Relaxed structures: Pnnm FeSe2(010) on P3221 SiO2(10-11)

4 cells of FeSe2(010) on 2 of SiO2(10-11), with [001] along [2-1-1-3]; the film is strained by +2.3% and −4.3% in the plane and +0.8% along its normal. The learned potential PET-MAD placed the film on the substrate, for up to three pairs of terminations. DFT then relaxed up to 6 Å on each side of the interface, with the rest of the substrate held and the rest of the film rigid, and the same atoms of each slab alone.

The interface (32 Fe, 72 O, 64 Se and 36 Si atoms), relaxed in r2SCAN+rVV10:
204
Lattice="2.437 6.8404 0 -9.748 0 0 0 0 57.6" pbc="T T F"
O -5.492 2.595 7.057
O -0.618 2.595 7.057
Si -6.115 3.105 8.35
Si -1.241 3.105 8.35
O -6.097 4.836 8.549
O -1.223 4.836 8.549
O -7.676 2.795 8.737
O -2.802 2.795 8.737
Si -6.719 5.871 9.512
Si -1.845 5.871 9.512
O -8.597 0.482 9.608
O -3.723 0.482 9.608
O -5.29 2.668 9.745
O -0.416 2.668 9.745
Si -8.653 2.146 9.799
Si -3.78 2.146 9.799
O -3.141 5.514 10.354
O 1.733 5.514 10.354
O -8.117 2.411 11.306
O -3.243 2.411 11.306
Si -3.751 5.906 11.828
Si 1.123 5.906 11.828
O -6.204 0.659 11.931
O -1.33 0.659 11.931
O -5.261 5.304 11.923
O -0.387 5.304 11.923
Si -7.153 1.862 12.457
Si -2.279 1.862 12.457
O -7.673 5.252 12.944
O -2.799 5.252 12.944
O -6.204 3.045 13.003
O -1.33 3.045 13.003
Si -6.179 4.657 13.129
Si -1.305 4.657 13.129
O -8.073 1.264 13.639
O -3.199 1.264 13.639
O -5.636 5.041 14.598
O -0.762 5.041 14.598
Si -8.616 1.648 15.108
Si -3.742 1.648 15.108
O -3.767 3.26 15.234
O 1.107 3.26 15.234
O -5.219 1.033 15.303
O -0.345 1.033 15.303
Si -4.701 4.455 15.779
Si 0.173 4.455 15.779
O -7.656 1.036 16.256
O -2.782 1.036 16.256
O -3.767 5.65 16.324
O 1.107 5.65 16.324
Si -6.179 0.421 16.451
Si -1.305 0.421 16.451
O -5.636 3.869 16.961
O -0.762 3.869 16.961
O -5.636 0.805 17.919
O -0.762 0.805 17.919
Si -6.179 4.253 18.429
Si -1.305 4.253 18.429
O -7.656 3.638 18.624
O -2.782 3.638 18.624
O -6.204 5.864 18.556
O -1.33 5.864 18.556
Si -9.575 0.219 19.101
Si -4.701 0.219 19.101
O -8.641 1.414 19.646
O -3.767 1.414 19.646
O -5.219 3.641 19.578
O -0.345 3.641 19.578
Si -8.616 3.026 19.773
Si -3.742 3.026 19.773
O -3.199 6.474 20.282
O 1.675 6.474 20.282
O -8.073 3.41 21.241
O -3.199 3.41 21.241
Si -6.254 0.006 21.709
O -5.289 6.222 21.732
Si 1.084 6.817 21.759
O -1.421 1.574 21.916
O -6.245 1.581 21.975
O -0.418 6.216 21.998
Si -2.344 2.779 22.463
Si -7.15 2.857 22.451
O -6.107 4.016 22.846
O 2.07 6.168 22.869
O -1.354 3.958 22.958
Si -6.176 5.614 22.957
O -2.934 6.12 23.024
Si -1.253 5.535 23.205
O -3.402 2.311 23.578
O -8.112 2.478 23.638
O -5.367 6.069 24.277
Si -3.81 5.912 24.638
O -0.816 5.941 24.666
O -3.35 4.455 25.024
O -0.293 1.797 25.108
Si -3.656 2.847 25.116
Si -8.677 2.635 25.167
O -5.697 0.25 25.479
O 0.864 4.196 25.514
O -5.167 2.711 25.616
O -2.637 2.097 26.043
O -7.599 1.938 26.106
Si 0.01 5.47 26.088
Si -1.186 1.455 26.444
Si -6.062 1.57 26.399
O 1.042 6.672 26.387
O -0.516 2.102 27.714
Se -1.368 5.188 27.842
O -5.757 1.253 27.889
Se -6.011 6.785 28.749
Se -7.211 3.537 28.813
Se -3.076 1.684 28.865
Fe -1.113 2.76 29.485
Fe -6.614 1.273 29.593
Fe 0.014 6.388 29.644
Fe -5.404 4.726 29.712
Se 0.659 4.17 30.23
Se -0.551 0.696 30.299
Se -4.78 2.522 30.355
Se -3.644 5.987 30.354
Se -2.033 3.351 31.6
Se -7.554 1.653 31.672
Se -6.323 5.067 31.724
Se -0.831 6.799 31.683
Fe -9.366 0.401 32.438
Fe -8.149 3.815 32.428
Fe -2.661 5.555 32.395
Fe -3.871 2.132 32.459
Se -5.71 0.897 33.203
Se -0.243 2.593 33.181
Se -4.475 4.3 33.216
Se 0.984 5.999 33.201
Se -8.449 0.031 34.56
Se -2.966 1.741 34.56
Se -7.231 3.451 34.56
Se -1.747 5.161 34.56
Fe -6.614 1.264 35.322
Fe -1.131 2.975 35.322
Fe -5.396 4.685 35.322
Fe 0.088 6.395 35.322
Se -0.512 0.786 36.086
Se -4.777 2.496 36.086
Se 0.706 4.206 36.086
Se -3.559 5.916 36.086
Se -7.519 1.643 37.452
Se -2.035 3.353 37.452
Se -6.3 5.063 37.452
Se -0.817 6.773 37.452
Fe -9.355 0.41 38.219
Fe -3.872 2.12 38.219
Fe -8.136 3.83 38.219
Fe -2.653 5.54 38.219
Se -5.706 0.885 38.981
Se -0.223 2.595 38.981
Se -4.487 4.305 38.981
Se 0.996 6.015 38.981
Se -8.449 0.031 40.351
Se -2.966 1.741 40.351
Se -7.231 3.451 40.351
Se -1.747 5.161 40.351
Fe -6.614 1.264 41.113
Fe -1.131 2.975 41.113
Fe -5.396 4.685 41.113
Fe 0.088 6.395 41.113
Se -0.512 0.786 41.877
Se -4.777 2.496 41.877
Se 0.706 4.206 41.877
Se -3.559 5.916 41.877
Se -7.519 1.643 43.243
Se -2.035 3.353 43.243
Se -6.3 5.063 43.243
Se -0.817 6.773 43.243
Fe -9.355 0.41 44.01
Fe -3.872 2.12 44.01
Fe -8.136 3.83 44.01
Fe -2.653 5.54 44.01
Se -5.706 0.885 44.772
Se -0.223 2.595 44.772
Se -4.487 4.305 44.772
Se 0.996 6.015 44.772
Se -8.447 0.026 46.134
Se -2.964 1.736 46.134
Se -7.229 3.447 46.134
Se -1.745 5.157 46.134
Fe -6.61 1.266 46.894
Fe -1.127 2.976 46.894
Fe -5.391 4.686 46.894
Fe 0.092 6.396 46.894
Se -0.529 0.805 47.665
Se -4.794 2.515 47.665
Se 0.689 4.225 47.665
Se -3.576 5.935 47.665
Se -7.527 1.664 49.072
Se -2.044 3.374 49.072
Se -6.309 5.085 49.072
Se -0.826 6.795 49.072
Fe -9.433 0.456 49.681
Fe -3.95 2.166 49.681
Fe -8.214 3.876 49.681
Fe -2.731 5.586 49.681
Se -5.729 0.878 50.597
Se -0.246 2.588 50.597
Se -4.51 4.298 50.597
Se 0.973 6.008 50.597

The strained slab of Pnnm FeSe2(010) alone (32 Fe and 64 Se atoms), relaxed in r2SCAN+rVV10:
96
Lattice="2.437 6.8404 0 -9.748 0 0 0 0 35.84" pbc="T T F"
Se -4.898 0.155 6.992
Se 0.586 1.865 6.992
Se -3.679 3.575 6.992
Se 1.804 5.285 6.992
Fe -3.106 1.438 7.9
Fe -7.371 3.148 7.9
Fe -1.888 4.858 7.9
Fe -6.152 6.568 7.9
Se -6.713 0.952 8.535
Se -1.23 2.662 8.535
Se -5.495 4.372 8.535
Se -0.012 6.082 8.536
Se -9.452 0.096 9.935
Se -3.969 1.806 9.935
Se -8.234 3.516 9.935
Se -2.75 5.226 9.935
Fe -5.785 0.557 10.685
Fe -0.302 2.267 10.685
Fe -4.567 3.977 10.685
Fe 0.916 5.687 10.685
Se -2.138 1.028 11.453
Se -6.402 2.738 11.453
Se -0.919 4.448 11.453
Se -5.184 6.158 11.453
Se -4.881 0.174 12.813
Se 0.602 1.885 12.813
Se -3.662 3.595 12.813
Se 1.821 5.305 12.813
Fe -3.046 1.408 13.576
Fe -7.311 3.118 13.576
Fe -1.827 4.829 13.576
Fe -6.092 6.539 13.576
Se -6.692 0.93 14.339
Se -1.209 2.64 14.339
Se -5.474 4.35 14.339
Se 0.009 6.06 14.339
Se -9.434 0.076 15.705
Se -3.95 1.786 15.705
Se -8.215 3.496 15.705
Se -2.732 5.207 15.705
Fe -5.787 0.554 16.472
Fe -0.303 2.264 16.472
Fe -4.568 3.974 16.472
Fe 0.915 5.684 16.472
Se -2.138 1.028 17.235
Se -6.403 2.739 17.235
Se -0.919 4.449 17.235
Se -5.184 6.159 17.235
Se -4.881 0.174 18.604
Se 0.602 1.885 18.604
Se -3.662 3.595 18.604
Se 1.821 5.305 18.604
Fe -3.046 1.408 19.366
Fe -7.311 3.118 19.366
Fe -1.827 4.829 19.366
Fe -6.092 6.539 19.366
Se -6.692 0.93 20.13
Se -1.209 2.64 20.13
Se -5.474 4.35 20.13
Se 0.009 6.06 20.13
Se -9.434 0.076 21.496
Se -3.95 1.786 21.496
Se -8.215 3.496 21.496
Se -2.732 5.207 21.496
Fe -5.787 0.554 22.263
Fe -0.303 2.264 22.263
Fe -4.568 3.974 22.263
Fe 0.915 5.684 22.263
Se -2.138 1.028 23.025
Se -6.403 2.739 23.025
Se -0.919 4.449 23.025
Se -5.184 6.159 23.025
Se -4.879 0.17 24.387
Se 0.604 1.88 24.387
Se -3.66 3.59 24.387
Se 1.823 5.301 24.387
Fe -3.042 1.409 25.147
Fe -7.307 3.12 25.147
Fe -1.823 4.83 25.147
Fe -6.088 6.54 25.147
Se -6.709 0.948 25.918
Se -1.226 2.659 25.918
Se -5.491 4.369 25.918
Se -0.008 6.079 25.918
Se -9.442 0.098 27.326
Se -3.959 1.808 27.326
Se -8.224 3.518 27.326
Se -2.74 5.228 27.326
Fe -5.865 0.599 27.934
Fe -0.381 2.309 27.934
Fe -4.646 4.019 27.934
Fe 0.837 5.73 27.934
Se -2.161 1.022 28.851
Se -6.425 2.732 28.851
Se -0.942 4.442 28.851
Se -5.207 6.152 28.851

The interface (32 Fe, 72 O, 64 Se and 36 Si atoms), relaxed in r2SCAN+rVV10:
204
Lattice="2.437 6.8404 0 -9.748 0 0 0 0 56" pbc="T T F"
O -6.531 0.142 7.083
O -1.657 0.142 7.083
O -6.568 5.485 7.23
O -1.694 5.485 7.23
Si -2.732 6.693 7.694
Si 2.142 6.693 7.694
O -8.046 3.316 7.815
O -3.172 3.316 7.815
Si -6.868 4.304 8.273
Si -1.994 4.304 8.273
O -9.238 1.047 8.428
O -4.364 1.047 8.428
Si -4.204 2.579 8.821
Si 0.67 2.579 8.821
O -5.615 3.442 8.838
O -0.741 3.442 8.838
O -7.765 5.482 9.272
O -2.891 5.482 9.272
O -8.293 2.608 10.27
O -3.419 2.608 10.27
O -6.335 0.697 10.641
O -1.461 0.697 10.641
Si -3.702 5.924 10.662
Si 1.172 5.924 10.662
O -5.158 5.261 10.863
O -0.284 5.261 10.863
Si -7.229 1.904 11.28
Si -2.355 1.904 11.28
O -7.618 5.372 11.838
O -2.744 5.372 11.838
O -6.204 3.045 11.859
O -1.33 3.045 11.859
Si -6.179 4.657 11.986
Si -1.305 4.657 11.986
O -8.073 1.264 12.496
O -3.199 1.264 12.496
O -5.636 5.041 13.454
O -0.762 5.041 13.454
Si -8.616 1.648 13.964
Si -3.742 1.648 13.964
O -3.767 3.26 14.091
O 1.107 3.26 14.091
O -5.219 1.033 14.159
O -0.345 1.033 14.159
Si -4.701 4.455 14.636
Si 0.173 4.455 14.636
O -7.656 1.036 15.112
O -2.782 1.036 15.112
O -3.767 5.65 15.181
O 1.107 5.65 15.181
Si -6.179 0.421 15.307
Si -1.305 0.421 15.307
O -5.636 3.869 15.817
O -0.762 3.869 15.817
O -5.636 0.805 16.776
O -0.762 0.805 16.776
Si -6.179 4.253 17.286
Si -1.305 4.253 17.286
O -6.204 5.864 17.412
O -1.33 5.864 17.412
O -7.656 3.638 17.481
O -2.782 3.638 17.481
Si -9.575 0.219 17.957
Si -4.701 0.219 17.957
O -5.219 3.641 18.434
O -0.345 3.641 18.434
O -8.641 1.414 18.502
O -3.767 1.414 18.502
Si -8.616 3.026 18.629
Si -3.742 3.026 18.629
O -3.199 6.474 19.139
O 1.675 6.474 19.139
O -8.073 3.41 20.097
O -3.199 3.41 20.097
Si -6.104 0.147 20.611
Si -1.268 0.114 20.597
O -5.979 1.764 20.63
O -1.194 1.727 20.689
O -0.35 6.52 20.872
O -5.199 6.693 21.02
Si -6.889 3.002 21.13
Si -2.116 2.951 21.198
O -5.923 4.268 21.294
O -1.124 4.152 21.58
O -2.757 6.251 21.715
O 2.079 6.265 21.733
Si -6.153 5.739 21.908
Si -1.254 5.72 21.943
O -2.943 2.54 22.522
O -7.498 2.659 22.588
O -5.933 5.663 23.496
O -0.85 5.922 23.477
Si -8.133 2.833 24.042
Si -3.276 2.934 24.042
O 0.432 1.702 24.096
O -6.282 0.136 24.188
O 1.024 4.288 24.314
O -3.772 4.434 24.258
O -4.438 1.909 24.462
Si -4.766 5.692 24.621
Si 0.003 5.486 24.796
O -1.943 2.6 24.933
O -1.498 0.018 24.999
Si -5.778 1.341 25.078
Si -0.822 1.45 25.072
O -6.956 2.48 25.185
O -0.905 5.055 26.013
O -5.277 5.902 26.1
Se -4.91 0.379 27.1
Se 0.421 1.702 27.095
Se -3.69 3.596 27.14
Se 1.835 5.193 27.177
Fe -1.803 4.899 27.82
Fe -6.094 6.432 27.879
Fe -3.07 1.522 28.009
Fe -7.371 3.119 27.982
Se -6.753 0.937 28.624
Se -1.25 2.735 28.638
Se -5.475 4.303 28.644
Se 0.046 6.111 28.608
Se -9.429 0.069 29.99
Se -3.961 1.811 30.04
Se -8.224 3.523 30.025
Se -2.736 5.221 29.959
Fe -5.783 0.552 30.746
Fe -0.295 2.279 30.744
Fe -4.563 3.975 30.776
Fe 0.922 5.697 30.771
Se -2.121 1.03 31.53
Se -6.396 2.733 31.534
Se -0.918 4.464 31.512
Se -5.178 6.156 31.521
Se -4.872 0.178 32.883
Se 0.611 1.888 32.883
Se -3.653 3.598 32.883
Se 1.83 5.308 32.883
Fe -3.037 1.412 33.646
Fe -7.302 3.122 33.646
Fe -1.818 4.832 33.646
Fe -6.083 6.542 33.646
Se -6.683 0.933 34.41
Se -1.2 2.643 34.41
Se -5.465 4.354 34.41
Se 0.019 6.064 34.41
Se -9.425 0.08 35.776
Se -3.941 1.79 35.776
Se -8.206 3.5 35.776
Se -2.723 5.21 35.776
Fe -5.777 0.557 36.542
Fe -0.294 2.267 36.542
Fe -4.559 3.977 36.542
Fe 0.924 5.688 36.542
Se -2.129 1.032 37.305
Se -6.393 2.742 37.305
Se -0.91 4.452 37.305
Se -5.175 6.162 37.305
Se -4.872 0.178 38.674
Se 0.611 1.888 38.674
Se -3.653 3.598 38.674
Se 1.83 5.308 38.674
Fe -3.037 1.412 39.436
Fe -7.302 3.122 39.436
Fe -1.818 4.832 39.436
Fe -6.083 6.542 39.436
Se -6.683 0.933 40.2
Se -1.2 2.643 40.2
Se -5.465 4.354 40.2
Se 0.019 6.064 40.2
Se -9.425 0.08 41.566
Se -3.941 1.79 41.566
Se -8.206 3.5 41.566
Se -2.723 5.21 41.566
Fe -5.777 0.557 42.333
Fe -0.294 2.267 42.333
Fe -4.559 3.977 42.333
Fe 0.924 5.688 42.333
Se -2.129 1.032 43.095
Se -6.393 2.742 43.095
Se -0.91 4.452 43.095
Se -5.175 6.162 43.095
Se -4.87 0.174 44.458
Se 0.613 1.884 44.458
Se -3.651 3.594 44.458
Se 1.832 5.304 44.458
Fe -3.033 1.413 45.217
Fe -7.298 3.123 45.217
Fe -1.814 4.833 45.217
Fe -6.079 6.543 45.217
Se -6.7 0.952 45.988
Se -1.217 2.662 45.988
Se -5.482 4.372 45.988
Se 0.002 6.082 45.988
Se -9.433 0.102 47.396
Se -3.95 1.812 47.396
Se -8.215 3.522 47.396
Se -2.731 5.232 47.396
Fe -5.856 0.603 48.004
Fe -0.372 2.313 48.004
Fe -4.637 4.023 48.004
Fe 0.846 5.733 48.004
Se -2.152 1.025 48.921
Se -6.416 2.736 48.921
Se -0.933 4.446 48.921
Se -5.198 6.156 48.921
